Relaxed crystal structures

Bi2O3 (Pccn), relaxed in r2SCANh:
{"group": "Pccn", "cell": {"a": 5.143, "b": 12.647, "c": 5.581}, "sites": [["Bi", "8e", 0.0431, 0.1262, 0.1827], ["O", "4c", 0.25, 0.25, 0.4931], ["O", "8e", 0.1304, 0.057, 0.8376]]}

Bi15InO24 (P1), relaxed in r2SCANh:
{"group": "P1", "cell": {"a": 7.669, "b": 13.42, "c": 7.527, "alpha": 103.35, "beta": 85.01, "gamma": 74.92}, "sites": [["In", "1a", 0.5916, 0.8845, 0.5765], ["Bi", "1a", 0.8619, 0.1341, 0.9628], ["Bi", "1a", 0.5539, 0.6217, 0.6171], ["Bi", "1a", 0.9491, 0.3794, 0.8602], ["Bi", "1a", 0.816, 0.1166, 0.4994], ["Bi", "1a", 0.6764, 0.8752, 0.0022], ["Bi", "1a", 0.4958, 0.3727, 0.8299], ["Bi", "1a", 0.0111, 0.634, 0.6646], ["Bi", "1a", 0.1263, 0.8814, 0.0635], ["Bi", "1a", 0.3605, 0.1198, 0.4565], ["Bi", "1a", 0.05, 0.6279, 0.1246], ["Bi", "1a", 0.4522, 0.3677, 0.3671], ["Bi", "1a", 0.3237, 0.1237, 0.9988], ["Bi", "1a", 0.1692, 0.8694, 0.5143], ["Bi", "1a", 0.9989, 0.375, 0.3201], ["Bi", "1a", 0.5048, 0.6304, 0.1673], ["O", "1a", 0.7799, 0.785, 0.7107], ["O", "1a", 0.7534, 0.2463, 0.7541], ["O", "1a", 0.5023, 0.2433, 0.5141], ["O", "1a", 1.0132, 0.7487, 0.9723], ["O", "1a", 0.8692, 0.9577, 0.9893], ["O", "1a", 0.6163, 0.0383, 0.5504], ["O", "1a", 0.9441, 0.5659, 0.875], ["O", "1a", 0.5457, 0.4407, 0.6151], ["O", "1a", 0.9805, 0.052, 0.6883], ["O", "1a", 0.4761, 0.945, 0.853], ["O", "1a", 0.6769, 0.4434, 0.9844], ["O", "1a", 0.8294, 0.5617, 0.513], ["O", "1a", 0.2409, 0.7478, 0.2518], ["O", "1a", 0.2539, 0.2495, 0.2607], ["O", "1a", 0.0076, 0.2539, 0.0004], ["O", "1a", 0.5228, 0.7436, 0.4701], ["O", "1a", 0.3608, 0.943, 0.4463], ["O", "1a", 0.108, 0.0665, 0.0724], ["O", "1a", 0.4662, 0.5528, 0.3726], ["O", "1a", 0.0477, 0.4457, 0.1081], ["O", "1a", 0.4898, 0.0555, 0.1853], ["O", "1a", -0.0089, 0.9335, 0.3401], ["O", "1a", 0.1794, 0.4452, 0.4805], ["O", "1a", 0.324, 0.557, 0.0073]]}

Bi15O21(BO3) (P1), relaxed in r2SCANh:
{"group": "P1", "cell": {"a": 7.629, "b": 13.585, "c": 7.617, "alpha": 106.22, "beta": 85.68, "gamma": 75.9}, "sites": [["B", "1a", 0.4689, 0.8783, 0.6481], ["Bi", "1a", 0.8642, 0.1225, 0.9453], ["Bi", "1a", 0.5412, 0.6301, 0.6578], ["Bi", "1a", 0.9538, 0.3722, 0.8646], ["Bi", "1a", 0.8177, 0.1332, 0.4883], ["Bi", "1a", 0.6853, 0.8724, 0.0148], ["Bi", "1a", 0.492, 0.3812, 0.8342], ["Bi", "1a", -0.0048, 0.6247, 0.6796], ["Bi", "1a", 0.1445, 0.8724, 0.0392], ["Bi", "1a", 0.3769, 0.123, 0.4415], ["Bi", "1a", 0.0682, 0.6247, 0.1344], ["Bi", "1a", 0.4415, 0.3785, 0.3716], ["Bi", "1a", 0.3241, 0.1229, 0.981], ["Bi", "1a", 0.1273, 0.882, 0.5108], ["Bi", "1a", 0.9928, 0.3704, 0.3167], ["Bi", "1a", 0.5174, 0.636, 0.1946], ["O", "1a", 0.7285, 0.7187, 0.8185], ["O", "1a", 0.7411, 0.2507, 0.7591], ["O", "1a", 0.4882, 0.2551, 0.5047], ["O", "1a", 0.9976, 0.7544, 1.019], ["O", "1a", 0.8942, 0.9335, 0.9338], ["O", "1a", 0.6277, 0.0517, 0.5071], ["O", "1a", 1.0052, 0.5437, 0.876], ["O", "1a", 0.5404, 0.445, 0.6226], ["O", "1a", 0.9714, 0.0585, 0.6657], ["O", "1a", 0.5246, 0.9242, 0.8108], ["O", "1a", 0.6836, 0.4498, 0.9863], ["O", "1a", 0.8114, 0.5549, 0.5202], ["O", "1a", 0.2723, 0.7652, 0.2489], ["O", "1a", 0.2534, 0.25, 0.2431], ["O", "1a", 0.0015, 0.2474, -0.002], ["O", "1a", 0.5014, 0.7717, 0.5567], ["O", "1a", 0.3466, 0.9476, 0.5781], ["O", "1a", 0.119, 0.0531, 0.0269], ["O", "1a", 0.4435, 0.571, 0.3936], ["O", "1a", 0.0487, 0.4411, 0.1179], ["O", "1a", 0.4841, 0.0564, 0.1601], ["O", "1a", 0.034, 0.9573, 0.3145], ["O", "1a", 0.1674, 0.4472, 0.4854], ["O", "1a", 0.3446, 0.5656, 0.0196]]}

LaBi15O24 (P1), relaxed in r2SCANh:
{"group": "P1", "cell": {"a": 7.532, "b": 13.654, "c": 7.561, "alpha": 103.84, "beta": 83.35, "gamma": 75.95}, "sites": [["La", "1a", 0.6615, 0.8827, 0.5301], ["Bi", "1a", 0.864, 0.1236, 0.9663], ["Bi", "1a", 0.5577, 0.6302, 0.6122], ["Bi", "1a", 0.951, 0.3696, 0.8658], ["Bi", "1a", 0.8206, 0.1312, 0.5045], ["Bi", "1a", 0.6615, 0.8734, -0.0012], ["Bi", "1a", 0.489, 0.3806, 0.8246], ["Bi", "1a", 0.0178, 0.6259, 0.6763], ["Bi", "1a", 0.1164, 0.8708, 0.0762], ["Bi", "1a", 0.3614, 0.1341, 0.4497], ["Bi", "1a", 0.0432, 0.6185, 0.1329], ["Bi", "1a", 0.463, 0.3773, 0.3599], ["Bi", "1a", 0.3296, 0.1204, 0.9906], ["Bi", "1a", 0.1825, 0.8754, 0.5177], ["Bi", "1a", 1.0006, 0.3721, 0.3272], ["Bi", "1a", 0.5072, 0.6315, 0.1643], ["O", "1a", 0.7725, 0.7619, 0.7253], ["O", "1a", 0.7534, 0.2538, 0.7528], ["O", "1a", 0.5188, 0.2493, 0.4904], ["O", "1a", 0.9967, 0.7452, 0.9972], ["O", "1a", 0.8743, 0.945, 0.9769], ["O", "1a", 0.6043, 0.067, 0.5602], ["O", "1a", 0.9485, 0.557, 0.8831], ["O", "1a", 0.5475, 0.4477, 0.6121], ["O", "1a", 0.9785, 0.0544, 0.685], ["O", "1a", 0.5042, 0.9473, 0.8316], ["O", "1a", 0.6725, 0.443, 0.9848], ["O", "1a", 0.8384, 0.5583, 0.5126], ["O", "1a", 0.2418, 0.7487, 0.2597], ["O", "1a", 0.259, 0.249, 0.2518], ["O", "1a", -0.0069, 0.2519, 0.0126], ["O", "1a", 0.5418, 0.7397, 0.4492], ["O", "1a", 0.3695, 0.9468, 0.4304], ["O", "1a", 0.1111, 0.0594, 0.0616], ["O", "1a", 0.4662, 0.5563, 0.3704], ["O", "1a", 0.0492, 0.44, 0.1136], ["O", "1a", 0.4918, 0.0585, 0.1769], ["O", "1a", -0.0328, 0.9226, 0.3547], ["O", "1a", 0.1839, 0.442, 0.4834], ["O", "1a", 0.3212, 0.5572, 0.0078]]}

Bi15SbO24 (P1), relaxed in r2SCANh:
{"group": "P1", "cell": {"a": 7.576, "b": 13.655, "c": 7.577, "alpha": 104.93, "beta": 85.26, "gamma": 75.36}, "sites": [["Sb", "1a", 0.6143, 0.8693, 0.5535], ["Bi", "1a", 0.8682, 0.1263, 0.9485], ["Bi", "1a", 0.5491, 0.6239, 0.6392], ["Bi", "1a", 0.9502, 0.3752, 0.8671], ["Bi", "1a", 0.8209, 0.1268, 0.4924], ["Bi", "1a", 0.6814, 0.8724, 0.005], ["Bi", "1a", 0.4918, 0.3738, 0.8271], ["Bi", "1a", 0.0058, 0.6254, 0.6732], ["Bi", "1a", 0.1378, 0.8747, 0.0453], ["Bi", "1a", 0.3685, 0.123, 0.4497], ["Bi", "1a", 0.0492, 0.6287, 0.134], ["Bi", "1a", 0.4489, 0.3723, 0.3682], ["Bi", "1a", 0.3266, 0.1262, 0.991], ["Bi", "1a", 0.1636, 0.8756, 0.5087], ["Bi", "1a", 0.993, 0.3728, 0.3222], ["Bi", "1a", 0.506, 0.6258, 0.1792], ["O", "1a", 0.7436, 0.7456, 0.7506], ["O", "1a", 0.7507, 0.2497, 0.7553], ["O", "1a", 0.4981, 0.2502, 0.5063], ["O", "1a", 0.9979, 0.7514, 0.9966], ["O", "1a", 0.8871, 0.942, 0.9504], ["O", "1a", 0.6177, 0.0557, 0.5427], ["O", "1a", 0.9574, 0.5571, 0.8819], ["O", "1a", 0.545, 0.4416, 0.6196], ["O", "1a", 0.9881, 0.0584, 0.6722], ["O", "1a", 0.5182, 0.939, 0.8171], ["O", "1a", 0.6745, 0.4435, 0.9901], ["O", "1a", 0.8233, 0.5554, 0.5114], ["O", "1a", 0.2468, 0.7506, 0.2484], ["O", "1a", 0.2555, 0.2505, 0.2498], ["O", "1a", 0.0068, 0.2492, -0.0003], ["O", "1a", 0.487, 0.7545, 0.5152], ["O", "1a", 0.3825, 0.9412, 0.4694], ["O", "1a", 0.1206, 0.0563, 0.0399], ["O", "1a", 0.4516, 0.5588, 0.387], ["O", "1a", 0.0445, 0.4432, 0.1181], ["O", "1a", 0.4878, 0.0558, 0.1722], ["O", "1a", 0.0209, 0.9471, 0.321], ["O", "1a", 0.1734, 0.442, 0.4886], ["O", "1a", 0.3261, 0.5581, 0.0136]]}

Bi15GaO24 (P1), relaxed in r2SCANh:
{"group": "P1", "cell": {"a": 7.681, "b": 13.288, "c": 7.616, "alpha": 104.18, "beta": 84.08, "gamma": 76.82}, "sites": [["Ga", "1a", 0.5396, 0.9097, 0.5648], ["Bi", "1a", 0.8499, 0.1262, 0.9658], ["Bi", "1a", 0.5933, 0.654, 0.6059], ["Bi", "1a", 0.9454, 0.3746, 0.8641], ["Bi", "1a", 0.7979, 0.1214, 0.5019], ["Bi", "1a", 0.6713, 0.8698, -0.0048], ["Bi", "1a", 0.4866, 0.3791, 0.831], ["Bi", "1a", 0.034, 0.6264, 0.6847], ["Bi", "1a", 0.1259, 0.8765, 0.0674], ["Bi", "1a", 0.3486, 0.1306, 0.4336], ["Bi", "1a", 0.0522, 0.6231, 0.1413], ["Bi", "1a", 0.469, 0.383, 0.3711], ["Bi", "1a", 0.3145, 0.1226, 0.9836], ["Bi", "1a", 0.1219, 0.8766, 0.5274], ["Bi", "1a", 1.0059, 0.3741, 0.3267], ["Bi", "1a", 0.5067, 0.6376, 0.1558], ["O", "1a", 0.7828, 0.7478, 0.7421], ["O", "1a", 0.7285, 0.2414, 0.7626], ["O", "1a", 0.5134, 0.2404, 0.4845], ["O", "1a", 1.0077, 0.7446, 0.9966], ["O", "1a", 0.8773, 0.9449, 0.9761], ["O", "1a", 0.5972, 0.0346, 0.5174], ["O", "1a", 0.9678, 0.5516, 0.8833], ["O", "1a", 0.548, 0.4468, 0.6216], ["O", "1a", 0.9442, 0.0467, 0.6868], ["O", "1a", 0.5133, 0.9377, 0.816], ["O", "1a", 0.6734, 0.4439, 0.9831], ["O", "1a", 0.8571, 0.5573, 0.5086], ["O", "1a", 0.2467, 0.7516, 0.2644], ["O", "1a", 0.2579, 0.2467, 0.2417], ["O", "1a", -0.0009, 0.2466, -0.004], ["O", "1a", 0.601, 0.7648, 0.4434], ["O", "1a", 0.3166, 0.9566, 0.4974], ["O", "1a", 0.1042, 0.0582, 0.0519], ["O", "1a", 0.4947, 0.5669, 0.3677], ["O", "1a", 0.0493, 0.4388, 0.11], ["O", "1a", 0.4673, 0.0493, 0.1646], ["O", "1a", -0.018, 0.9351, 0.3365], ["O", "1a", 0.1935, 0.442, 0.4787], ["O", "1a", 0.3257, 0.5566, 0.0168]]}

Bi15AlO24 (P1), relaxed in r2SCANh:
{"group": "P1", "cell": {"a": 7.695, "b": 13.247, "c": 7.623, "alpha": 104.24, "beta": 84.17, "gamma": 76.93}, "sites": [["Al", "1a", 0.5311, 0.914, 0.5704], ["Bi", "1a", 0.8489, 0.1265, 0.9679], ["Bi", "1a", 0.5967, 0.6587, 0.607], ["Bi", "1a", 0.9447, 0.3753, 0.8642], ["Bi", "1a", 0.793, 0.1182, 0.5038], ["Bi", "1a", 0.6685, 0.872, -0.0057], ["Bi", "1a", 0.4865, 0.3781, 0.8344], ["Bi", "1a", 0.0372, 0.6274, 0.687], ["Bi", "1a", 0.1272, 0.8772, 0.0701], ["Bi", "1a", 0.3458, 0.1296, 0.4319], ["Bi", "1a", 0.0533, 0.6233, 0.1427], ["Bi", "1a", 0.4691, 0.3832, 0.3752], ["Bi", "1a", 0.3117, 0.1247, 0.9835], ["Bi", "1a", 0.1194, 0.8757, 0.5323], ["Bi", "1a", 1.0045, 0.3764, 0.3294], ["Bi", "1a", 0.5067, 0.6383, 0.1586], ["O", "1a", 0.7885, 0.7486, 0.7436], ["O", "1a", 0.7247, 0.2392, 0.765], ["O", "1a", 0.5091, 0.2393, 0.4871], ["O", "1a", 1.013, 0.7438, 0.9966], ["O", "1a", 0.8762, 0.9464, 0.9836], ["O", "1a", 0.5955, 0.0285, 0.5131], ["O", "1a", 0.9696, 0.5515, 0.8841], ["O", "1a", 0.5483, 0.4457, 0.6252], ["O", "1a", 0.9367, 0.044, 0.6895], ["O", "1a", 0.5202, 0.938, 0.8098], ["O", "1a", 0.6739, 0.443, 0.9857], ["O", "1a", 0.8595, 0.5596, 0.5074], ["O", "1a", 0.249, 0.7529, 0.2672], ["O", "1a", 0.2547, 0.2463, 0.2439], ["O", "1a", 0.0031, 0.2448, -0.0095], ["O", "1a", 0.5972, 0.7739, 0.4544], ["O", "1a", 0.3128, 0.9579, 0.519], ["O", "1a", 0.105, 0.058, 0.0505], ["O", "1a", 0.4968, 0.5683, 0.3711], ["O", "1a", 0.0494, 0.4388, 0.1101], ["O", "1a", 0.465, 0.0488, 0.1634], ["O", "1a", -0.0137, 0.9362, 0.3393], ["O", "1a", 0.1936, 0.4423, 0.48], ["O", "1a", 0.3269, 0.5562, 0.0213]]}

Bi15ScO24 (P1), relaxed in r2SCANh:
{"group": "P1", "cell": {"a": 7.659, "b": 13.418, "c": 7.512, "alpha": 103.59, "beta": 85.29, "gamma": 74.9}, "sites": [["Sc", "1a", 0.5933, 0.884, 0.5797], ["Bi", "1a", 0.861, 0.1346, 0.9639], ["Bi", "1a", 0.5559, 0.6235, 0.6185], ["Bi", "1a", 0.947, 0.3795, 0.8599], ["Bi", "1a", 0.8154, 0.1177, 0.4996], ["Bi", "1a", 0.6796, 0.8725, -0.0043], ["Bi", "1a", 0.4941, 0.3738, 0.8304], ["Bi", "1a", 0.0128, 0.6337, 0.6649], ["Bi", "1a", 0.1266, 0.8815, 0.0651], ["Bi", "1a", 0.3649, 0.1168, 0.4557], ["Bi", "1a", 0.0493, 0.6279, 0.1265], ["Bi", "1a", 0.4545, 0.3673, 0.3666], ["Bi", "1a", 0.3225, 0.1233, 0.9967], ["Bi", "1a", 0.1707, 0.8706, 0.5189], ["Bi", "1a", 1.0017, 0.3743, 0.319], ["Bi", "1a", 0.5042, 0.6316, 0.1703], ["O", "1a", 0.7836, 0.7836, 0.7045], ["O", "1a", 0.7511, 0.2465, 0.7576], ["O", "1a", 0.5041, 0.2429, 0.512], ["O", "1a", 1.0081, 0.7505, 0.9773], ["O", "1a", 0.8688, 0.9576, 0.9887], ["O", "1a", 0.6197, 0.0372, 0.5466], ["O", "1a", 0.9426, 0.5666, 0.8758], ["O", "1a", 0.5481, 0.4408, 0.6164], ["O", "1a", 0.9809, 0.0528, 0.6899], ["O", "1a", 0.4794, 0.9411, 0.839], ["O", "1a", 0.6759, 0.4438, 0.9875], ["O", "1a", 0.8311, 0.562, 0.5107], ["O", "1a", 0.2414, 0.7492, 0.2541], ["O", "1a", 0.259, 0.2507, 0.2542], ["O", "1a", 0.0099, 0.2532, -0.0014], ["O", "1a", 0.522, 0.7474, 0.4778], ["O", "1a", 0.366, 0.9427, 0.4577], ["O", "1a", 0.108, 0.0664, 0.0737], ["O", "1a", 0.4647, 0.5543, 0.375], ["O", "1a", 0.0478, 0.4459, 0.1079], ["O", "1a", 0.4875, 0.052, 0.181], ["O", "1a", -0.0062, 0.9349, 0.3416], ["O", "1a", 0.1815, 0.4445, 0.4816], ["O", "1a", 0.3233, 0.5586, 0.0077]]}

LuBi15O24 (P1), relaxed in r2SCANh:
{"group": "P1", "cell": {"a": 7.454, "b": 13.446, "c": 7.486, "alpha": 103.12, "beta": 82.14, "gamma": 76.89}, "sites": [["Lu", "1a", 0.644, 0.8846, 0.5448], ["Bi", "1a", 0.8607, 0.1261, 0.9785], ["Bi", "1a", 0.5721, 0.6302, 0.609], ["Bi", "1a", 0.954, 0.3721, 0.863], ["Bi", "1a", 0.8129, 0.1304, 0.5127], ["Bi", "1a", 0.6675, 0.867, -0.0077], ["Bi", "1a", 0.4847, 0.384, 0.8387], ["Bi", "1a", 0.0352, 0.6269, 0.6696], ["Bi", "1a", 0.1114, 0.8756, 0.1044], ["Bi", "1a", 0.3603, 0.1224, 0.4542], ["Bi", "1a", 0.0427, 0.6205, 0.1372], ["Bi", "1a", 0.4771, 0.3722, 0.3613], ["Bi", "1a", 0.3338, 0.118, 0.99], ["Bi", "1a", 0.1635, 0.8752, 0.547], ["Bi", "1a", 1.0126, 0.3688, 0.3259], ["Bi", "1a", 0.5118, 0.6371, 0.1667], ["O", "1a", 0.8014, 0.7739, 0.7064], ["O", "1a", 0.7493, 0.2501, 0.7637], ["O", "1a", 0.527, 0.2405, 0.49], ["O", "1a", 1.0143, 0.7446, 0.9888], ["O", "1a", 0.8709, 0.9499, 1.0034], ["O", "1a", 0.6009, 0.057, 0.5647], ["O", "1a", 0.9476, 0.5605, 0.8821], ["O", "1a", 0.5584, 0.4456, 0.6165], ["O", "1a", 0.9799, 0.0511, 0.6958], ["O", "1a", 0.4996, 0.9385, 0.8277], ["O", "1a", 0.6748, 0.4426, 0.9932], ["O", "1a", 0.8542, 0.5575, 0.5095], ["O", "1a", 0.2417, 0.7473, 0.2787], ["O", "1a", 0.2762, 0.2503, 0.2433], ["O", "1a", 0.0042, 0.2508, 0.0088], ["O", "1a", 0.5755, 0.7384, 0.4384], ["O", "1a", 0.3664, 0.9435, 0.4525], ["O", "1a", 0.1061, 0.0645, 0.0817], ["O", "1a", 0.4761, 0.5572, 0.3731], ["O", "1a", 0.0565, 0.4402, 0.1098], ["O", "1a", 0.4875, 0.0496, 0.1764], ["O", "1a", -0.0565, 0.9093, 0.3837], ["O", "1a", 0.1954, 0.4394, 0.4862], ["O", "1a", 0.3253, 0.5587, 0.009]]}

YBi15O24 (P1), relaxed in r2SCANh:
{"group": "P1", "cell": {"a": 7.482, "b": 13.495, "c": 7.503, "alpha": 103.23, "beta": 82.42, "gamma": 76.68}, "sites": [["Y", "1a", 0.6474, 0.8849, 0.5405], ["Bi", "1a", 0.8621, 0.1255, 0.9756], ["Bi", "1a", 0.5707, 0.6301, 0.6071], ["Bi", "1a", 0.9541, 0.3715, 0.8633], ["Bi", "1a", 0.8147, 0.1311, 0.5105], ["Bi", "1a", 0.6671, 0.8682, -0.0072], ["Bi", "1a", 0.4867, 0.3838, 0.8346], ["Bi", "1a", 0.0322, 0.6268, 0.671], ["Bi", "1a", 0.1131, 0.8744, 0.0977], ["Bi", "1a", 0.3613, 0.1261, 0.4523], ["Bi", "1a", 0.0442, 0.6196, 0.1357], ["Bi", "1a", 0.475, 0.3738, 0.3597], ["Bi", "1a", 0.3338, 0.1182, 0.9894], ["Bi", "1a", 0.1674, 0.876, 0.5403], ["Bi", "1a", 1.0113, 0.3694, 0.3259], ["Bi", "1a", 0.5116, 0.6364, 0.1644], ["O", "1a", 0.7968, 0.7712, 0.7095], ["O", "1a", 0.7508, 0.2512, 0.7605], ["O", "1a", 0.527, 0.2427, 0.4884], ["O", "1a", 1.0111, 0.7444, 0.9901], ["O", "1a", 0.872, 0.9489, 0.998], ["O", "1a", 0.6019, 0.0599, 0.5629], ["O", "1a", 0.949, 0.5595, 0.8821], ["O", "1a", 0.5568, 0.4464, 0.614], ["O", "1a", 0.9788, 0.0517, 0.6929], ["O", "1a", 0.5012, 0.9407, 0.8288], ["O", "1a", 0.6754, 0.443, 0.9899], ["O", "1a", 0.8522, 0.5573, 0.5105], ["O", "1a", 0.243, 0.7478, 0.2746], ["O", "1a", 0.2729, 0.2496, 0.2451], ["O", "1a", 0.0017, 0.2512, 0.0096], ["O", "1a", 0.5736, 0.7374, 0.4363], ["O", "1a", 0.3657, 0.9451, 0.4477], ["O", "1a", 0.1081, 0.063, 0.0759], ["O", "1a", 0.4757, 0.557, 0.3704], ["O", "1a", 0.0561, 0.4399, 0.1101], ["O", "1a", 0.489, 0.0516, 0.1762], ["O", "1a", -0.0511, 0.9118, 0.3769], ["O", "1a", 0.1943, 0.4399, 0.4842], ["O", "1a", 0.3251, 0.5583, 0.0076]]}
